Relaxed surfaces of Cu2ZnSiS4 (Pc)

Miller indices refer to the conventional cell with roughly a = 6.1 Å, b = 6.4 Å, c = 9.6 Å, beta = 129.7°. A slab's termination, or an adsorbate's site, needn't be the most stable one. Unless it was free, the lattice is the bulk crystal's, which may come from another functional.

A (010) slab with H added as an adsorbate (Cu8HS16Si4Zn4, net moment 0.6 μB), relaxed in r2SCAN with the first 20 atoms held:
33
Lattice="6.1118 0 0 -0.0038 7.3739 0 0 0 24.7083" pbc="T T F"
S 3.769 1.782 5.747
S 3.742 5.616 5.706
Cu 5.816 5.542 6.4
Zn 5.884 1.833 6.456
S 0.979 7.332 6.684
Si 3.153 7.35 6.735
Cu 3.135 3.723 6.884
S 0.835 3.738 7.067
Cu 0.014 0.023 8.785
S 3.835 0.07 8.801
S 4.024 3.686 9.036
Si 0.056 3.736 9.077
S 0.771 1.932 10.001
Cu 3.048 1.861 9.999
S 0.746 5.525 10.03
Zn 3.095 5.586 9.973
S 3.803 1.838 12.178
Zn 0.041 1.899 12.236
Cu 6.102 5.548 12.209
S 3.825 5.619 12.207
Si 3.166 0.05 13.143
S 1.011 0.01 13.235
Cu 3.004 3.727 13.391
S 0.702 3.755 13.445
S 4.097 0.007 15.071
S 3.847 3.582 15.522
Si 6.026 3.714 15.476
Cu 0.517 0.128 15.559
Zn 2.77 5.586 15.798
Cu 2.652 1.595 15.99
H 1.963 0.179 16.449
S 0.609 5.429 16.527
S 0.549 2.135 16.674

A (010) slab with H added as an adsorbate (Cu8HS16Si4Zn4, net moment 1 μB), relaxed in HSE06+D4 with the first 20 atoms held:
33
Lattice="6.1118 0 0 -0.0038 7.3739 0 0 0 24.7083" pbc="T T F"
S 3.769 1.782 5.747
S 3.742 5.616 5.706
Cu 5.816 5.542 6.4
Zn 5.884 1.833 6.456
S 0.979 7.332 6.684
Si 3.153 7.35 6.735
Cu 3.135 3.723 6.884
S 0.835 3.738 7.067
Cu 0.014 0.023 8.785
S 3.835 0.07 8.801
S 4.024 3.686 9.036
Si 0.056 3.736 9.077
S 0.771 1.932 10.001
Cu 3.048 1.861 9.999
S 0.746 5.525 10.03
Zn 3.095 5.586 9.973
S 3.803 1.838 12.178
Zn 0.041 1.899 12.236
Cu 6.102 5.548 12.209
S 3.825 5.619 12.207
S 0.996 0.008 13.148
Si 3.123 0.05 13.105
S 0.764 3.748 13.412
Cu 3.06 3.706 13.383
S 3.896 0.024 15.096
Cu 0.1 0.04 15.292
S 4.026 3.607 15.481
Si 0.078 3.665 15.453
Zn 2.84 5.499 15.766
Cu 2.847 1.735 16.26
S 0.704 5.451 16.438
S 0.632 1.946 16.502
H 3.186 1.193 17.644

A (010) slab with H added as an adsorbate (Cu8HS16Si4Zn4, net moment 1 μB), relaxed in HSE06+D4 with the first 20 atoms held:
33
Lattice="6.1118 0 0 -0.0038 7.3739 0 0 0 24.7083" pbc="T T F"
S 3.769 1.782 5.747
S 3.742 5.616 5.706
Cu 5.816 5.542 6.4
Zn 5.884 1.833 6.456
S 0.979 7.332 6.684
Si 3.153 7.35 6.735
Cu 3.135 3.723 6.884
S 0.835 3.738 7.067
Cu 0.014 0.023 8.785
S 3.835 0.07 8.801
S 4.024 3.686 9.036
Si 0.056 3.736 9.077
S 0.771 1.932 10.001
Cu 3.048 1.861 9.999
S 0.746 5.525 10.03
Zn 3.095 5.586 9.973
S 3.803 1.838 12.178
Zn 0.041 1.899 12.236
Cu 6.102 5.548 12.209
S 3.825 5.619 12.207
S 1.02 0.009 13.165
Si 3.17 0.042 13.152
Cu 3.049 3.721 13.366
S 0.759 3.751 13.367
S 3.868 0.034 15.157
Cu 0.093 7.369 15.315
Si 0.028 3.719 15.383
S 3.991 3.781 15.446
Cu 2.789 1.914 15.765
S 0.681 1.939 16.358
S 0.728 5.401 16.419
Zn 3.092 5.546 16.763
H 3.589 6.077 18.119
